Relaxed structures from a DFT study of Cu on Si's site in Si (Fd-3m)

They can include metastable forms and reference structures, such as a clean host or a free molecule. Learned potentials proposed many of the starting structures, and made any amorphous part.

A periodic cell (CuSi255, charge -2, net moment 1 μB), relaxed in HSE06:
256
Lattice="-10.8781 10.8781 10.8781 10.8781 -10.8781 10.8781 10.8781 10.8781 -10.8781" pbc="T T T"
Si 10.877 10.875 -10.876
Si 8.155 10.876 -8.157
Si 14.955 6.798 -6.797
Si 12.234 9.515 -6.797
Si 9.517 12.236 -6.797
Si 10.874 5.438 -5.437
Si 8.157 8.155 -5.437
Si 8.153 13.6 -5.443
Si 6.795 6.79 -4.083
Si 12.234 6.799 -4.076
Si 4.079 9.515 -4.079
Si 9.518 9.515 -4.076
Si 6.789 12.237 -4.089
Si 4.079 14.963 -4.081
Si 10.876 2.724 -2.716
Si 2.722 5.443 -2.712
Si 8.161 5.442 -2.716
Si 13.602 5.429 -2.733
Si 5.444 8.157 -2.716
Si 10.89 8.17 -2.707
Si 2.719 10.878 -2.719
Si 8.148 10.883 -2.733
Si 5.436 13.6 -2.723
Si 2.716 16.313 -2.712
Si 4.078 1.359 -1.361
Si 9.522 1.36 -1.354
Si 14.956 1.362 -1.359
Si 20.392 1.359 -1.354
Si 1.359 4.083 -1.354
Si 6.798 4.079 -1.361
Si 12.236 4.089 -1.358
Si 4.079 6.803 -1.354
Si 9.524 6.805 -1.357
Si 14.951 6.79 -1.375
Si 6.808 9.517 -1.358
Si 4.081 12.237 -1.359
Si 9.51 12.231 -1.375
Si 1.359 14.953 -1.354
Si 4.079 17.673 -1.354
Si 5.44 0.003 0.002
Si 10.882 0 0.004
Si 16.312 -0.001 0.004
Si 2.722 2.72 0.002
Si 8.164 2.727 0.003
Si 13.598 2.726 0
Si 19.035 2.718 0.003
Si 0 5.44 0.003
Si 5.446 5.444 0.003
Si 10.893 5.462 0.013
Si 2.72 8.163 0.004
Si 8.181 8.174 0.013
Si 5.445 10.879 0
Si 2.718 13.593 0.004
Si 5.438 16.315 0.003
Si 2.716 19.035 0.002
Si 4.076 -1.357 1.36
Si 9.522 -1.362 1.363
Si 1.362 1.356 1.36
Si 6.802 1.363 1.361
Si 12.239 1.364 1.36
Si 17.672 1.361 1.363
Si -1.351 4.07 1.362
Si 4.083 4.083 1.361
Si 9.526 4.092 1.359
Si 14.955 4.091 1.36
Si 1.358 6.803 1.363
Si 6.811 6.807 1.359
Si 12.259 6.84 1.36
Si 4.083 9.52 1.36
Si 9.559 9.539 1.36
Si 1.355 12.236 1.36
Si 6.81 12.236 1.36
Si 4.08 14.953 1.363
Si 1.355 17.673 1.361
Si 5.432 -2.714 2.721
Si 2.719 0 2.722
Si 8.161 0.001 2.721
Si 13.597 0 2.717
Si 0.006 2.713 2.721
Si 5.445 2.726 2.722
Si 10.881 2.727 2.721
Si 16.312 2.726 2.719
Si -2.709 5.428 2.714
Si 2.72 5.442 2.721
Si 8.18 5.46 2.725
Si 13.601 5.459 2.72
Si -0.007 8.163 2.719
Si 5.447 8.161 2.721
Si 10.957 8.238 2.75
Si 2.719 10.878 2.717
Si 8.179 10.882 2.72
Si -0.009 13.594 2.721
Si 5.445 13.593 2.719
Si 2.718 16.314 2.721
Si -0.007 19.03 2.722
Si 6.799 -1.359 4.081
Si 12.243 -1.363 4.076
Si 17.673 -1.365 4.079
Si 4.082 1.363 4.081
Si 9.521 1.364 4.079
Si 14.951 1.363 4.076
Si 1.361 4.08 4.081
Si 6.811 4.092 4.077
Si 12.242 4.092 4.076
Si -1.366 6.801 4.079
Si 4.083 6.802 4.079
Si 9.558 6.839 4.063
Si 1.356 9.524 4.076
Si 6.811 9.522 4.076
Si -1.373 12.233 4.076
Si 4.082 12.232 4.076
Si 1.355 14.954 4.079
Si -1.373 17.664 4.077
Si 2.719 -2.72 5.442
Si 8.163 -2.723 5.435
Si 13.6 -2.726 5.439
Si -0.001 -0.001 5.442
Si 5.439 0 5.442
Si 10.885 0 5.432
Si 16.309 0 5.432
Si 2.719 2.72 5.442
Si 8.159 2.723 5.441
Si 13.594 2.725 5.439
Si -0.003 5.444 5.435
Si 5.442 5.44 5.441
Si 10.882 5.453 5.438
Si -2.732 8.166 5.431
Si 2.719 8.166 5.432
Si 8.173 8.163 5.438
Si -0.007 10.881 5.439
Si 5.445 10.875 5.439
Si -2.735 13.593 5.438
Si 2.719 13.59 5.432
Si 5.441 16.312 5.435
Si 14.945 -6.8 6.804
Si 6.799 -4.08 6.795
Si 12.237 -4.085 6.797
Si 4.077 -1.359 6.803
Si 9.527 -1.359 6.789
Si 1.361 1.358 6.803
Si 6.798 1.363 6.802
Si 12.237 1.362 6.8
Si -1.361 4.08 6.795
Si 4.082 4.079 6.802
Si 9.521 4.087 6.795
Si -4.082 6.801 6.799
Si 1.36 6.808 6.789
Si 6.806 6.802 6.795
Si 12.25 6.8 6.804
Si -6.791 9.51 6.807
Si -1.366 9.518 6.797
Si 4.082 9.517 6.8
Si 9.519 9.53 6.804
Si -4.081 12.225 6.804
Si 1.356 12.238 6.8
Si 6.804 12.238 6.797
Si 4.078 14.948 6.789
Si -1.368 14.954 6.795
Si 8.168 -0.005 8.145
Si 2.714 5.449 8.145
Si 10.877 -8.158 8.168
Si 8.16 -5.441 8.156
Si 5.443 -2.724 8.155
Si 10.88 -2.722 8.155
Si 2.719 0 8.169
Si -0.005 2.724 8.155
Si 5.427 2.707 8.171
Si 10.872 2.72 8.162
Si -2.722 5.441 8.156
Si 8.155 5.435 8.162
Si -5.439 8.158 8.168
Si -0.003 8.161 8.155
Si 5.44 8.153 8.162
Si 10.878 8.158 8.156
Si -2.716 10.881 8.166
Si 2.719 10.878 8.159
Si 8.154 10.875 8.166
Si -5.44 13.597 8.156
Si 5.441 13.595 8.155
Si 6.797 -6.799 9.519
Si 9.518 -4.078 9.519
Si 1.367 -1.353 9.544
Si 6.807 -1.354 9.503
Si 12.235 -1.359 9.519
Si 4.071 1.352 9.544
Si 9.508 1.36 9.52
Si -4.08 4.078 9.519
Si 1.365 4.087 9.503
Si 6.792 4.073 9.521
Si -1.359 6.799 9.519
Si 4.08 6.788 9.52
Si 9.518 6.799 9.518
Si -9.519 9.518 9.518
Si -4.076 9.518 9.524
Si 1.36 9.516 9.519
Si 6.794 9.517 9.524
Si 5.441 -5.434 10.872
Si 2.771 -2.706 10.876
Si 8.153 -2.723 10.872
Si 5.425 -0.052 10.876
Si 10.871 -0.001 10.878
Si 0.013 0.051 10.876
Si -2.715 2.722 10.872
Si 2.667 2.706 10.876
Si 8.135 2.704 10.891
Si -0.003 5.433 10.872
Si 5.423 5.416 10.891
Si 10.87 5.433 10.881
Si -2.719 8.159 10.881
Si 2.718 8.151 10.878
Si 8.152 8.151 10.881
Si 6.81 -4.092 12.244
Si 9.506 -1.358 12.238
Si 6.757 1.338 12.238
Si 4.057 4.038 12.238
Si -1.372 4.091 12.244
Si 9.505 4.071 12.237
Si -4.089 6.807 12.241
Si 1.361 6.787 12.238
Si 6.79 6.786 12.237
Si 4.077 9.514 12.238
Si 9.514 9.514 12.239
Si 4.052 -1.333 12.27
Si 1.386 1.333 12.27
Si 5.435 -2.716 13.548
Cu 2.719 -0.001 13.527
Si 0.003 2.715 13.548
Si 8.137 -0.004 13.598
Si 5.359 2.64 13.628
Si -2.731 5.449 13.592
Si 2.715 5.418 13.598
Si 8.137 5.417 13.603
Si 0.004 8.152 13.597
Si 5.435 8.15 13.599
Si 6.758 4.039 14.941
Si 6.796 -6.794 14.957
Si 4.085 -4.051 14.951
Si 6.77 -1.367 14.951
Si 1.468 -1.251 14.975
Si 3.97 1.25 14.974
Si -1.332 1.366 14.951
Si -4.074 4.077 14.957
Si 1.352 4.051 14.951
Si -1.358 6.793 14.957
Si 4.074 6.785 14.954
Si 5.431 -5.427 16.309
Si 2.71 -2.705 16.321
Si 0.014 -0.009 16.321
Si 5.424 0.008 16.321
Si -2.708 2.711 16.309
Si 2.727 2.705 16.321
Si 0.007 5.426 16.309
Si 5.434 5.424 16.316
Si 1.351 1.367 17.685
Si -1.358 4.077 17.677
Si 2.719 0 19.034

A periodic cell (CuSi255, charge +1), relaxed in DD-r2SCAN (8.5% exact exchange):
256
Lattice="-10.8755 10.8755 10.8755 10.8755 -10.8755 10.8755 10.8755 10.8755 -10.8755" pbc="T T T"
Si 9.527 9.522 -9.519
Si 10.882 8.161 -8.158
Si 8.167 10.876 -8.157
Si 9.523 6.808 -6.793
Si 14.953 6.795 -6.796
Si 6.807 9.523 -6.792
Si 6.809 14.93 -6.793
Si 10.873 5.439 -5.436
Si 5.438 5.463 -5.437
Si 8.165 8.165 -5.431
Si 13.595 8.153 -5.433
Si 5.454 10.875 -5.421
Si 5.452 16.274 -5.423
Si 4.082 4.114 -4.071
Si 6.803 6.811 -4.072
Si 12.235 6.796 -4.071
Si 4.083 9.523 -4.068
Si 9.529 9.519 -4.065
Si 6.822 12.231 -4.053
Si 4.082 14.93 -4.067
Si 8.154 5.437 -2.722
Si 13.588 5.417 -2.727
Si 2.712 5.459 -2.711
Si 5.444 8.165 -2.71
Si 10.882 8.157 -2.702
Si 2.718 10.875 -2.708
Si 8.194 10.874 -2.681
Si 5.447 13.582 -2.704
Si 2.725 16.292 -2.711
Si 6.792 4.077 -1.367
Si 12.231 4.054 -1.371
Si 17.678 4.064 -1.365
Si 4.082 6.808 -1.352
Si 9.519 6.791 -1.356
Si 14.957 6.761 -1.367
Si 1.355 14.943 -1.352
Si 4.077 17.671 -1.366
Si 1.356 9.522 -1.348
Si 6.81 9.519 -1.346
Si 4.081 12.229 -1.348
Si 2.719 2.722 -0.005
Si 8.141 2.706 -0.01
Si 13.593 2.702 -0.007
Si 5.439 5.439 -0.002
Si 10.861 5.398 -0.014
Si 16.313 5.413 0
Si 13.578 8.099 -0.003
Si 2.717 8.161 0.007
Si 8.173 8.157 0.007
Si -0.008 10.877 0.009
Si 5.445 10.874 0.009
Si 2.72 13.59 0.007
Si 2.718 19.029 -0.005
Si 12.223 6.736 1.348
Si 9.505 -1.352 1.354
Si 14.961 -1.352 1.352
Si 1.364 1.36 1.356
Si 6.786 1.354 1.356
Si 12.227 1.351 1.352
Si 17.683 1.352 1.354
Si -1.352 4.067 1.356
Si 4.078 4.08 1.358
Si 9.504 4.054 1.355
Si 14.956 4.052 1.357
Si 1.358 6.795 1.36
Si 6.804 6.796 1.36
Si 4.082 9.516 1.365
Si 9.541 9.515 1.375
Si 1.355 12.235 1.365
Si 6.805 12.236 1.365
Si 4.079 14.956 1.36
Si 1.359 17.671 1.358
Si 5.43 -2.715 2.721
Si 10.868 -2.702 2.72
Si 16.32 -2.702 2.718
Si 2.718 0 2.719
Si 8.146 0 2.719
Si 13.594 0 2.719
Si 0.007 2.714 2.721
Si 5.43 2.715 2.717
Si 10.868 2.702 2.718
Si 16.32 2.702 2.72
Si -2.711 5.417 2.725
Si 2.718 5.438 2.719
Si 8.148 5.417 2.713
Si 13.594 5.402 2.719
Si 10.872 8.099 2.703
Si -0.005 8.153 2.718
Si 5.442 8.153 2.72
Si 2.718 10.875 2.719
Si 8.17 10.876 2.719
Si -0.005 13.598 2.72
Si 5.442 13.598 2.718
Si -2.711 16.334 2.713
Si 2.718 16.313 2.719
Si 12.318 9.401 3.995
Si 9.504 -4.054 4.083
Si 14.956 -4.052 4.081
Si 1.364 -1.36 4.082
Si 6.786 -1.354 4.082
Si 12.227 -1.352 4.086
Si -1.349 1.354 4.082
Si 4.073 1.36 4.082
Si 9.505 1.352 4.084
Si 14.961 1.351 4.086
Si 1.359 4.08 4.08
Si 6.789 4.067 4.082
Si 12.232 4.052 4.081
Si 14.965 6.736 4.09
Si -1.367 6.796 4.078
Si 4.079 6.795 4.078
Si 9.508 6.761 4.082
Si 1.355 9.516 4.073
Si 6.805 9.515 4.073
Si -1.369 12.236 4.073
Si 4.082 12.235 4.073
Si -4.071 14.99 4.082
Si 1.358 14.956 4.078
Si 5.439 -5.439 5.44
Si 8.141 -2.706 5.448
Si 13.593 -2.703 5.445
Si 0.009 -0.001 5.445
Si 5.428 0.001 5.445
Si -2.704 2.706 5.448
Si 2.718 2.722 5.442
Si 8.147 2.71 5.445
Si 13.595 2.702 5.445
Si -0.002 5.439 5.44
Si 5.439 5.437 5.439
Si 10.875 5.412 5.438
Si 13.61 8.099 5.441
Si -2.736 8.157 5.431
Si 2.72 8.161 5.431
Si 8.17 8.154 5.424
Si -0.008 10.874 5.429
Si 5.445 10.877 5.429
Si -2.734 13.597 5.424
Si 2.717 13.59 5.431
Si 10.861 -5.398 5.452
Si 10.859 0 5.454
Si 9.569 9.51 6.744
Si -4.132 12.241 6.744
Si 9.519 -6.791 6.794
Si 6.792 -4.077 6.805
Si 12.231 -4.054 6.809
Si 4.072 -1.361 6.806
Si 9.49 -1.356 6.823
Si 1.365 1.361 6.806
Si 6.783 1.357 6.811
Si 12.229 1.352 6.808
Si -1.355 4.077 6.805
Si 4.077 4.08 6.804
Si 9.51 4.064 6.803
Si -4.082 6.791 6.794
Si 1.355 6.808 6.79
Si 6.804 6.799 6.792
Si 12.231 6.761 6.805
Si -1.374 9.519 6.784
Si 4.081 9.522 6.786
Si 1.356 12.229 6.786
Si 6.81 12.233 6.784
Si 4.082 14.943 6.789
Si -1.367 14.952 6.793
Si 2.725 5.459 8.149
Si -5.445 8.157 8.141
Si -0.007 8.165 8.148
Si 5.447 8.169 8.142
Si 10.889 8.154 8.143
Si -2.757 10.874 8.119
Si 2.718 10.876 8.146
Si 8.194 10.877 8.119
Si -5.452 13.597 8.142
Si -0.01 13.582 8.142
Si 5.444 13.586 8.148
Si 8.154 -5.437 8.159
Si 5.424 -2.722 8.171
Si 10.865 -2.706 8.172
Si 2.718 0 8.17
Si 8.118 0.001 8.195
Si 0.013 2.722 8.171
Si 5.43 2.718 8.173
Si 10.868 2.71 8.166
Si -2.717 5.437 8.159
Si 8.159 5.438 8.154
Si 12.235 -6.796 9.509
Si 9.508 -4.077 9.521
Si 1.374 -1.36 9.542
Si 4.063 1.361 9.542
Si 9.502 1.357 9.53
Si -4.071 4.077 9.521
Si 1.355 4.114 9.509
Si 6.794 4.085 9.519
Si -1.366 6.811 9.51
Si 4.082 6.821 9.505
Si 9.52 6.799 9.509
Si -4.092 9.519 9.503
Si 1.354 9.523 9.506
Si 6.822 9.52 9.491
Si -6.803 12.236 9.507
Si -1.385 12.231 9.491
Si 4.083 12.228 9.506
Si 6.743 -1.365 9.57
Si -1.307 1.365 9.569
Si 8.165 -8.165 10.869
Si 10.873 -5.439 10.874
Si 8.142 -2.722 10.889
Si -2.705 2.722 10.889
Si 8.14 2.718 10.883
Si 2.735 2.777 10.873
Si -5.436 5.439 10.874
Si 10.874 5.437 10.874
Si -0.001 5.463 10.875
Si 5.452 5.477 10.861
Si -2.728 8.165 10.869
Si 2.719 8.173 10.868
Si 8.171 8.169 10.866
Si -10.867 10.877 10.868
Si -5.448 10.874 10.868
Si -0.017 10.875 10.859
Si 5.454 10.876 10.859
Si 0.091 0.007 10.967
Si 5.345 -0.007 10.967
Si 6.804 -4.114 12.231
Si 9.507 -1.361 12.241
Si -1.367 4.114 12.231
Si 4.09 4.139 12.223
Si 9.508 4.079 12.236
Si -4.086 6.808 12.231
Si 1.357 6.823 12.233
Si 6.809 6.821 12.231
Si -6.803 9.516 12.231
Si 3.994 -1.474 12.319
Si 6.771 1.36 12.25
Si 1.442 1.475 12.318
Si 5.44 -2.776 13.61
Cu 2.718 0 13.595
Si 8.143 0 13.595
Si -0.003 2.776 13.61
Si 5.44 2.776 13.579
Si -2.727 5.459 13.601
Si 2.718 5.473 13.595
Si 6.771 -1.36 14.939
Si -1.334 1.36 14.939
Si 3.994 1.474 14.87
Si -4.072 4.08 14.953
Si 1.347 4.139 14.966
Si 0.091 -0.007 16.222
Si 5.345 0.006 16.222
Si -2.703 2.718 16.306
Si 2.703 2.776 16.316
Si 4.063 -1.361 17.647
Si 1.374 1.36 17.647
Si 2.718 0 19.019
Si 0.007 2.718 19.016
Si 1.365 -1.361 20.383
Si -1.346 1.357 20.378

A periodic cell (CuSi255, net moment 1 μB), relaxed in DD-r2SCAN (8.5% exact exchange):
256
Lattice="-10.8755 10.8755 10.8755 10.8755 -10.8755 10.8755 10.8755 10.8755 -10.8755" pbc="T T T"
Si 9.524 9.52 -9.52
Si 10.883 8.162 -8.157
Si 8.164 10.875 -8.157
Si 9.524 6.808 -6.795
Si 6.803 9.52 -6.795
Si 6.807 14.933 -6.795
Si 10.875 5.44 -5.436
Si 5.441 5.458 -5.434
Si 8.163 8.164 -5.433
Si 5.443 10.875 -5.431
Si 5.451 16.277 -5.423
Si 4.081 4.109 -4.069
Si 6.801 6.809 -4.073
Si 12.234 6.798 -4.072
Si 4.08 9.52 -4.071
Si 9.523 9.519 -4.069
Si 6.806 12.231 -4.068
Si 4.08 14.933 -4.068
Si 5.433 2.725 -2.727
Si 8.155 5.439 -2.72
Si 13.59 5.424 -2.723
Si 2.717 5.457 -2.71
Si 5.442 8.164 -2.711
Si 10.88 8.159 -2.706
Si 2.717 10.875 -2.711
Si 8.171 10.878 -2.704
Si 5.442 13.584 -2.708
Si 2.722 16.299 -2.714
Si 6.794 4.078 -1.362
Si 12.232 4.058 -1.369
Si 17.675 4.071 -1.363
Si 4.08 6.808 -1.35
Si 9.517 6.792 -1.358
Si 14.95 6.775 -1.36
Si 1.354 9.519 -1.35
Si 6.805 9.519 -1.351
Si 1.356 14.947 -1.354
Si 4.08 12.23 -1.35
Si 2.718 2.722 -0.005
Si 8.145 2.709 -0.005
Si 13.595 2.706 -0.005
Si 5.439 5.44 0
Si 10.861 5.402 -0.014
Si 16.311 5.424 0.002
Si 13.572 8.117 0.004
Si 2.717 8.162 0.008
Si 8.168 8.159 0.005
Si -0.008 10.876 0.008
Si 5.444 10.875 0.009
Si 2.719 13.592 0.005
Si 2.716 19.03 -0.005
Si 12.219 6.742 1.344
Si 4.072 -1.358 1.357
Si 9.509 -1.355 1.358
Si 1.362 1.361 1.356
Si 6.787 1.354 1.358
Si 12.231 1.353 1.357
Si 17.681 1.354 1.354
Si -1.355 4.071 1.357
Si 4.077 4.08 1.358
Si 9.505 4.058 1.358
Si 14.955 4.059 1.358
Si 1.357 6.796 1.359
Si 6.802 6.798 1.36
Si 4.081 9.518 1.366
Si 9.538 9.52 1.359
Si 1.355 12.236 1.363
Si 6.806 12.238 1.363
Si 4.079 14.955 1.36
Si 1.358 17.671 1.358
Si 5.429 -2.713 2.72
Si 10.87 -2.71 2.72
Si 16.318 -2.71 2.718
Si 2.718 0.003 2.719
Si 8.148 -0.001 2.72
Si 13.594 -0.002 2.719
Si 0.004 2.716 2.72
Si 5.432 2.716 2.718
Si 10.869 2.706 2.721
Si 16.318 2.706 2.718
Si -2.715 5.424 2.723
Si 2.718 5.438 2.719
Si 8.152 5.424 2.715
Si 13.594 5.413 2.719
Si 10.878 8.117 2.697
Si -0.006 8.155 2.717
Si 5.442 8.155 2.721
Si 2.718 10.878 2.719
Si 8.172 10.875 2.715
Si -0.006 13.597 2.72
Si 5.443 13.597 2.719
Si -2.711 16.332 2.718
Si 2.718 16.313 2.719
Si 4.078 -4.08 4.081
Si 9.508 -4.065 4.083
Si 14.954 -4.063 4.08
Si 1.365 -1.358 4.082
Si 6.788 -1.356 4.083
Si 12.226 -1.355 4.087
Si -1.351 1.354 4.081
Si 4.074 1.361 4.083
Si 9.506 1.354 4.085
Si 14.956 1.353 4.082
Si 1.359 4.08 4.081
Si 6.792 4.071 4.082
Si 12.233 4.059 4.08
Si 14.969 6.742 4.094
Si -1.366 6.798 4.079
Si 4.08 6.796 4.079
Si 9.514 6.775 4.075
Si 1.355 9.518 4.073
Si 6.807 9.518 4.072
Si -1.37 12.238 4.076
Si 4.082 12.236 4.075
Si -4.07 14.984 4.082
Si 1.357 14.955 4.078
Si 5.44 -5.439 5.441
Si 10.872 -5.419 5.441
Si 2.72 -2.721 5.443
Si 8.145 -2.712 5.447
Si 13.593 -2.71 5.443
Si 0.007 -0.001 5.445
Si 5.43 0.001 5.446
Si -2.709 2.709 5.443
Si 2.718 2.722 5.444
Si 8.148 2.713 5.446
Si 13.592 2.706 5.444
Si -0.003 5.44 5.438
Si 5.44 5.437 5.441
Si 10.876 5.424 5.437
Si 13.616 8.117 5.434
Si -2.732 8.159 5.433
Si 2.719 8.162 5.43
Si 8.173 8.158 5.424
Si -0.007 10.875 5.43
Si 5.445 10.876 5.431
Si -2.728 13.601 5.434
Si 2.717 13.592 5.433
Si 10.858 -0.001 5.455
Si 9.58 9.519 6.733
Si 9.521 -6.794 6.792
Si 6.791 -4.075 6.808
Si 12.23 -4.065 6.805
Si 4.071 -1.358 6.808
Si 9.487 -1.356 6.825
Si 1.362 1.362 6.807
Si 6.783 1.359 6.813
Si 12.228 1.354 6.806
Si -1.358 4.078 6.801
Si 4.077 4.079 6.807
Si 9.512 4.071 6.801
Si -4.08 6.792 6.796
Si 1.357 6.808 6.789
Si 6.807 6.801 6.792
Si 12.238 6.775 6.798
Si -1.369 9.519 6.79
Si 4.082 9.52 6.789
Si -4.099 12.237 6.777
Si 1.356 12.23 6.788
Si 6.812 12.234 6.784
Si 4.081 14.947 6.793
Si -1.363 14.954 6.795
Si 2.719 5.457 8.148
Si -5.443 8.159 8.145
Si -0.005 8.164 8.15
Si 5.446 8.164 8.147
Si 10.889 8.158 8.14
Si -2.734 10.878 8.142
Si 2.719 10.875 8.149
Si 8.198 10.875 8.115
Si -0.006 13.584 8.147
Si 5.445 13.588 8.149
Si 8.155 -5.438 8.158
Si 5.423 -2.718 8.174
Si 10.866 -2.712 8.168
Si 2.714 0 8.173
Si 8.114 0 8.199
Si 0.004 2.725 8.165
Si 5.426 2.714 8.178
Si 10.867 2.712 8.165
Si -2.718 5.439 8.158
Si 8.157 5.437 8.156
Si 12.235 -6.796 9.507
Si 9.505 -4.075 9.522
Si 1.358 -1.356 9.539
Si -1.34 1.361 9.537
Si 9.5 1.359 9.53
Si -4.076 4.078 9.519
Si 1.355 4.109 9.507
Si 6.791 4.082 9.522
Si -6.798 6.798 9.511
Si -1.365 6.809 9.512
Si 4.082 6.811 9.509
Si 9.521 6.801 9.506
Si -4.087 9.519 9.507
Si 1.357 9.52 9.51
Si 6.824 9.519 9.489
Si -6.801 12.238 9.507
Si -1.37 12.231 9.507
Si 4.084 12.229 9.508
Si 6.732 -1.357 9.581
Si 4.052 1.363 9.55
Si 8.164 -8.163 10.868
Si 10.872 -5.439 10.873
Si 8.139 -2.718 10.89
Si 0.044 0.029 10.92
Si -2.711 2.725 10.88
Si 8.135 2.714 10.887
Si 2.704 2.762 10.878
Si -5.439 5.44 10.874
Si 10.872 5.437 10.873
Si -0.004 5.458 10.872
Si 5.44 5.457 10.873
Si -2.727 8.164 10.871
Si 2.719 8.166 10.871
Si 8.166 8.164 10.867
Si -10.869 10.876 10.868
Si -5.447 10.875 10.869
Si -0.007 10.875 10.87
Si 5.454 10.874 10.859
Si 5.327 -0.005 10.986
Si 6.797 -4.101 12.239
Si 9.505 -1.358 12.242
Si -1.369 4.109 12.232
Si 4.08 4.105 12.233
Si 9.506 4.079 12.236
Si -4.088 6.808 12.233
Si 1.358 6.813 12.234
Si 6.804 6.811 12.231
Si 4.086 9.52 12.227
Si 1.405 1.414 12.282
Si 6.763 1.363 12.261
Si 3.962 -1.461 12.351
Si 5.433 -2.759 13.617
Si 8.14 0 13.599
Cu 2.718 0.053 13.595
Si 0.001 2.762 13.58
Si 5.435 2.762 13.609
Si -2.728 5.457 13.596
Si 2.718 5.458 13.595
Si 1.475 -1.461 14.838
Si -1.326 1.363 14.929
Si 4.031 1.414 14.908
Si 6.774 -1.356 14.955
Si -4.07 4.079 14.954
Si 1.356 4.105 14.957
Si 0.109 -0.005 16.204
Si 5.393 0.029 16.269
Si -2.698 2.714 16.302
Si 2.733 2.762 16.312
Si 1.384 1.363 17.639
Si 4.078 -1.356 17.65
Si 2.722 0 19.017
Si 0.011 2.714 19.011
Si 1.365 -1.358 20.382
Si -1.347 1.359 20.377
